Relaxed crystal structures

NiTe2 (Pa-3), relaxed in r2SCAN+rVV10:
{"group": "Pa-3", "cell": {"a": 6.358}, "sites": [["Ni", "4a", 0, 0, 0], ["Te", "8c", 0.3651, 0.3651, 0.3651]]}

NiGeTe (Pca21), relaxed in r2SCAN+rVV10:
{"group": "Pca2_1", "cell": {"a": 6.028, "b": 6.051, "c": 6.039}, "sites": [["Ni", "4a", 0.9896, 0.2639, 0], ["Te", "4a", 0.6241, 0.867, 0.6228], ["Ge", "4a", 0.3665, 0.6131, 0.3627]]}

NiAsTe (P213), relaxed in r2SCAN+rVV10:
{"group": "P2_13", "cell": {"a": 6.058}, "sites": [["Ni", "4a", 0.9868, 0.9868, 0.9868], ["As", "4a", 0.3746, 0.3746, 0.3746], ["Te", "4a", 0.6284, 0.6284, 0.6284]]}

NiSiTe (R-3m), relaxed in r2SCAN+rVV10:
{"group": "R-3m", "cell": {"a": 3.798, "c": 26.129}, "sites": [["Ni", "6c", 0, 0, 0.3936], ["Si", "6c", 0, 0, 0.3063], ["Te", "6c", 0, 0, 0.1114]]}

NiGeTe (R-3m), relaxed in r2SCAN+rVV10:
{"group": "R-3m", "cell": {"a": 3.887, "c": 26.163}, "sites": [["Ni", "6c", 0, 0, 0.3993], ["Ge", "6c", 0, 0, 0.3036], ["Te", "6c", 0, 0, 0.115]]}

NiSi2 (Fm-3m), relaxed in r2SCAN+rVV10:
{"group": "Fm-3m", "cell": {"a": 5.375}, "sites": [["Ni", "4a", 0, 0, 0], ["Si", "8c", 0.25, 0.25, 0.25]]}

Ni3Si2Te4 (R-3m), relaxed in r2SCAN+rVV10:
{"group": "R-3m", "cell": {"a": 3.823, "c": 83.317}, "sites": [["Ni", "3a", 0, 0, 0], ["Ni", "6c", 0, 0, 0.3704], ["Ni", "6c", 0, 0, 0.4363], ["Ni", "3b", 0, 0, 0.5], ["Si", "6c", 0, 0, 0.343], ["Si", "6c", 0, 0, 0.0277], ["Te", "6c", 0, 0, 0.7196], ["Te", "6c", 0, 0, 0.0872], ["Te", "6c", 0, 0, 0.7854], ["Te", "6c", 0, 0, 0.1508]]}

Ni5Si2Te8 (R-3m), relaxed in r2SCAN+rVV10:
{"group": "R-3m", "cell": {"a": 3.828, "c": 73.817}, "sites": [["Ni", "6c", 0, 0, 0.3545], ["Ni", "6c", 0, 0, 0.4281], ["Ni", "3b", 0, 0, 0.5], ["Si", "6c", 0, 0, 0.6763], ["Te", "6c", 0, 0, 0.0391], ["Te", "6c", 0, 0, 0.7437], ["Te", "6c", 0, 0, 0.1125], ["Te", "6c", 0, 0, 0.8155]]}

Ni3Si2Te4 (P-3m1), no spin, relaxed in r2SCAN+rVV10:
{"group": "P-3m1", "cell": {"a": 3.811, "c": 28.251}, "sites": [["Ni", "1a", 0, 0, 0], ["Si", "2d", "1/3", "2/3", 0.0285], ["Si", "2c", 0, 0, 0.0818], ["Ni", "2d", "1/3", "2/3", 0.1091], ["Te", "2d", "2/3", "1/3", 0.1568], ["Te", "2d", "1/3", "2/3", 0.2641], ["Ni", "2c", 0, 0, 0.3109], ["Te", "2d", "2/3", "1/3", 0.3574], ["Te", "2d", "1/3", "2/3", 0.4531], ["Ni", "1b", 0, 0, 0.5]]}

Ni5Si2Te8 (R-3m), relaxed in r2SCAN:
{"group": "R-3m", "cell": {"a": 3.841, "c": 75.517}, "sites": [["Ni", "6c", 0, 0, 0.354], ["Ni", "6c", 0, 0, 0.4282], ["Ni", "3b", 0, 0, 0.5], ["Si", "6c", 0, 0, 0.6762], ["Te", "6c", 0, 0, 0.0381], ["Te", "6c", 0, 0, 0.7442], ["Te", "6c", 0, 0, 0.1122], ["Te", "6c", 0, 0, 0.816]]}
